Relaxed structures: Mg2Al2S3Te2

Hydrostatic pressure was applied to Mg2Al2S3Te2. The atoms and the lattice relaxed at each pressure.

Mg2Al2S3Te2 (P-3m1), relaxed in vdW-DF-cx (VASP):
{"group": "P-3m1", "cell": {"a": 3.939, "c": 15.966}, "sites": [["Al", "2d", "1/3", "2/3", 0.6923], ["Mg", "2d", "1/3", "2/3", 0.092], ["S", "1a", 0, 0, 0], ["S", "2d", "1/3", "2/3", 0.8289], ["Te", "2d", "1/3", "2/3", 0.3912]]}

Mg2Al2S3Te2 (P-3m1), relaxed in r2SCAN+D4 (VASP):
{"group": "P-3m1", "cell": {"a": 3.935, "c": 16.07}, "sites": [["Al", "2d", "1/3", "2/3", 0.6953], ["Mg", "2d", "1/3", "2/3", 0.0913], ["S", "1a", 0, 0, 0], ["S", "2d", "1/3", "2/3", 0.83], ["Te", "2d", "1/3", "2/3", 0.3859]]}

Mg2Al2S3Te2 (P-3m1), relaxed in LDA (SIESTA):
{"group": "P-3m1", "cell": {"a": 3.912, "c": 15.746}, "sites": [["Al", "2d", "1/3", "2/3", 0.6908], ["Mg", "2d", "1/3", "2/3", 0.0927], ["S", "1a", 0, 0, 0], ["S", "2d", "1/3", "2/3", 0.8289], ["Te", "2d", "1/3", "2/3", 0.3929]]}

Mg2Al2S3Te2 (P-3m1), at 1.5 GPa, relaxed in HSE06+D3 (VASP):
{"group": "P-3m1", "cell": {"a": 3.892, "c": 15.737}, "sites": [["Al", "2d", "1/3", "2/3", 0.6915], ["Mg", "2d", "1/3", "2/3", 0.0922], ["S", "1a", 0, 0, 0], ["S", "2d", "1/3", "2/3", 0.8285], ["Te", "2d", "1/3", "2/3", 0.3917]]}

Mg2Al2S3Te2 (P-3m1), at 1.5 GPa, relaxed in rVV10 (our DFT code):
{"group": "P-3m1", "cell": {"a": 3.947, "c": 15.839}, "sites": [["Al", "2d", "1/3", "2/3", 0.6899], ["Mg", "2d", "1/3", "2/3", 0.0931], ["S", "1a", 0, 0, 0], ["S", "2d", "1/3", "2/3", 0.8276], ["Te", "2d", "1/3", "2/3", 0.3942]]}

Mg2Al2S3Te2 (P-3m1), at 1.5 GPa, relaxed in r2SCAN+D3(BJ) (our DFT code):
{"group": "P-3m1", "cell": {"a": 3.895, "c": 15.752}, "sites": [["Al", "2d", "1/3", "2/3", 0.6909], ["Mg", "2d", "1/3", "2/3", 0.0923], ["S", "1a", 0, 0, 0], ["S", "2d", "1/3", "2/3", 0.8278], ["Te", "2d", "1/3", "2/3", 0.3923]]}

Mg2Al2S3Te2 (P-3m1), at 1.5 GPa, relaxed in r2SCAN+D4 (VASP):
{"group": "P-3m1", "cell": {"a": 3.899, "c": 15.796}, "sites": [["Al", "2d", "1/3", "2/3", 0.692], ["Mg", "2d", "1/3", "2/3", 0.092], ["S", "1a", 0, 0, 0], ["S", "2d", "1/3", "2/3", 0.8285], ["Te", "2d", "1/3", "2/3", 0.3911]]}

Mg2Al2S3Te2 (P-3m1), at 3 GPa, relaxed in HSE06+D3 (VASP):
{"group": "P-3m1", "cell": {"a": 3.86, "c": 15.532}, "sites": [["Al", "2d", "1/3", "2/3", 0.6889], ["Mg", "2d", "1/3", "2/3", 0.0927], ["S", "1a", 0, 0, 0], ["S", "2d", "1/3", "2/3", 0.8272], ["Te", "2d", "1/3", "2/3", 0.3958]]}

Mg2Al2S3Te2 (P-3m1), at 3 GPa, relaxed in rVV10 (our DFT code):
{"group": "P-3m1", "cell": {"a": 3.912, "c": 15.669}, "sites": [["Al", "2d", "1/3", "2/3", 0.6882], ["Mg", "2d", "1/3", "2/3", 0.0934], ["S", "1a", 0, 0, 0], ["S", "2d", "1/3", "2/3", 0.8268], ["Te", "2d", "1/3", "2/3", 0.3971]]}

Mg2Al2S3Te2 (P-3m1), at 3 GPa, relaxed in r2SCAN+D3(BJ) (our DFT code):
{"group": "P-3m1", "cell": {"a": 3.863, "c": 15.573}, "sites": [["Al", "2d", "1/3", "2/3", 0.6888], ["Mg", "2d", "1/3", "2/3", 0.0927], ["S", "1a", 0, 0, 0], ["S", "2d", "1/3", "2/3", 0.8268], ["Te", "2d", "1/3", "2/3", 0.3956]]}

Mg2Al2S3Te2 (P-3m1), at 3 GPa, relaxed in r2SCAN+D4 (VASP):
{"group": "P-3m1", "cell": {"a": 3.867, "c": 15.596}, "sites": [["Al", "2d", "1/3", "2/3", 0.6893], ["Mg", "2d", "1/3", "2/3", 0.0926], ["S", "1a", 0, 0, 0], ["S", "2d", "1/3", "2/3", 0.8271], ["Te", "2d", "1/3", "2/3", 0.3951]]}

Mg2Al2S3Te2 (P-3m1), at 4.5 GPa, relaxed in HSE06+D3 (VASP):
{"group": "P-3m1", "cell": {"a": 3.83, "c": 15.388}, "sites": [["Al", "2d", "1/3", "2/3", 0.6874], ["Mg", "2d", "1/3", "2/3", 0.093], ["S", "1a", 0, 0, 0], ["S", "2d", "1/3", "2/3", 0.8264], ["Te", "2d", "1/3", "2/3", 0.3985]]}

Mg2Al2S3Te2 (P-3m1), at 4.5 GPa, relaxed in rVV10 (our DFT code):
{"group": "P-3m1", "cell": {"a": 3.88, "c": 15.539}, "sites": [["Al", "2d", "1/3", "2/3", 0.6871], ["Mg", "2d", "1/3", "2/3", 0.0935], ["S", "1a", 0, 0, 0], ["S", "2d", "1/3", "2/3", 0.8263], ["Te", "2d", "1/3", "2/3", 0.3993]]}

Mg2Al2S3Te2 (P-3m1), at 4.5 GPa, relaxed in r2SCAN+D3(BJ) (our DFT code):
{"group": "P-3m1", "cell": {"a": 3.834, "c": 15.437}, "sites": [["Al", "2d", "1/3", "2/3", 0.6874], ["Mg", "2d", "1/3", "2/3", 0.0929], ["S", "1a", 0, 0, 0], ["S", "2d", "1/3", "2/3", 0.8262], ["Te", "2d", "1/3", "2/3", 0.3981]]}

Mg2Al2S3Te2 (P-3m1), at 4.5 GPa, relaxed in vdW-DF-cx (VASP):
{"group": "P-3m1", "cell": {"a": 3.835, "c": 15.417}, "sites": [["Al", "2d", "1/3", "2/3", 0.6859], ["Mg", "2d", "1/3", "2/3", 0.0933], ["S", "1a", 0, 0, 0], ["S", "2d", "1/3", "2/3", 0.8258], ["Te", "2d", "1/3", "2/3", 0.4019]]}

Mg2Al2S3Te2 (P-3m1), at 4.5 GPa, relaxed in r2SCAN+D4 (VASP):
{"group": "P-3m1", "cell": {"a": 3.838, "c": 15.455}, "sites": [["Al", "2d", "1/3", "2/3", 0.6877], ["Mg", "2d", "1/3", "2/3", 0.093], ["S", "1a", 0, 0, 0], ["S", "2d", "1/3", "2/3", 0.8263], ["Te", "2d", "1/3", "2/3", 0.3978]]}

Mg2Al2S3Te2 (P-3m1), at 4.5 GPa, relaxed in LDA (SIESTA):
{"group": "P-3m1", "cell": {"a": 3.814, "c": 15.273}, "sites": [["Al", "2d", "1/3", "2/3", 0.6856], ["Mg", "2d", "1/3", "2/3", 0.0936], ["S", "1a", 0, 0, 0], ["S", "2d", "1/3", "2/3", 0.8264], ["Te", "2d", "1/3", "2/3", 0.4018]]}
